Relaxed structures: Fm-3m CaO(100) on P2/c ScTaO4(11-1)

4 cells of CaO(100) on 1 of ScTaO4(11-1), with [01-1] along [101]; the film is strained by +2.8% and −1.9% in the plane and +0.0% along its normal. The learned potential PET-MAD placed the film on the substrate, for up to three pairs of terminations. DFT then relaxed up to 6 Å on each side of the interface, with the rest of the substrate held and the rest of the film rigid, and the same atoms of each slab alone.

The strained slab of Fm-3m CaO(100) alone (32 Ca and 32 O atoms), relaxed in r2SCAN+rVV10:
64
Lattice="6.9225 0 0 3.2428 6.6907 0 0 0 30.24" pbc="T T F"
Ca 2.857 0.043 6.787
Ca 6.318 0.043 6.787
O 1.071 1.716 6.808
O 4.533 1.716 6.808
Ca 2.748 3.388 6.787
Ca 6.209 3.388 6.787
O 4.423 5.061 6.808
O 7.885 5.061 6.808
O 2.857 0.044 9.132
O 6.318 0.044 9.132
Ca 1.072 1.716 9.141
Ca 4.533 1.716 9.141
O 2.748 3.389 9.132
O 6.209 3.389 9.132
Ca 4.424 5.061 9.141
Ca 7.885 5.061 9.141
Ca 2.857 0.044 11.524
Ca 6.318 0.044 11.524
O 1.072 1.717 11.524
O 4.533 1.717 11.524
Ca 2.748 3.389 11.524
Ca 6.209 3.389 11.524
O 4.424 5.062 11.524
O 7.885 5.062 11.524
O 2.857 0.044 13.922
O 6.318 0.044 13.922
Ca 1.072 1.717 13.922
Ca 4.533 1.717 13.922
O 2.748 3.389 13.922
O 6.209 3.389 13.922
Ca 4.424 5.062 13.922
Ca 7.885 5.062 13.922
Ca 2.857 0.044 16.319
Ca 6.318 0.044 16.319
O 1.072 1.717 16.319
O 4.533 1.717 16.319
Ca 2.748 3.389 16.319
Ca 6.209 3.389 16.319
O 4.424 5.062 16.319
O 7.885 5.062 16.319
O 2.857 0.044 18.716
O 6.318 0.044 18.716
Ca 1.072 1.717 18.716
Ca 4.533 1.717 18.716
O 2.748 3.389 18.716
O 6.209 3.389 18.716
Ca 4.424 5.062 18.716
Ca 7.885 5.062 18.716
Ca 2.857 0.043 21.103
Ca 6.319 0.043 21.103
O 1.07 1.718 21.094
O 4.532 1.718 21.094
Ca 2.748 3.388 21.103
Ca 6.21 3.388 21.103
O 4.422 5.063 21.094
O 7.883 5.063 21.094
O 2.857 0.042 23.432
O 6.318 0.042 23.432
O 2.747 3.387 23.432
O 6.208 3.387 23.432
Ca 1.072 1.714 23.463
Ca 4.533 1.714 23.463
Ca 4.424 5.06 23.463
Ca 7.885 5.06 23.463
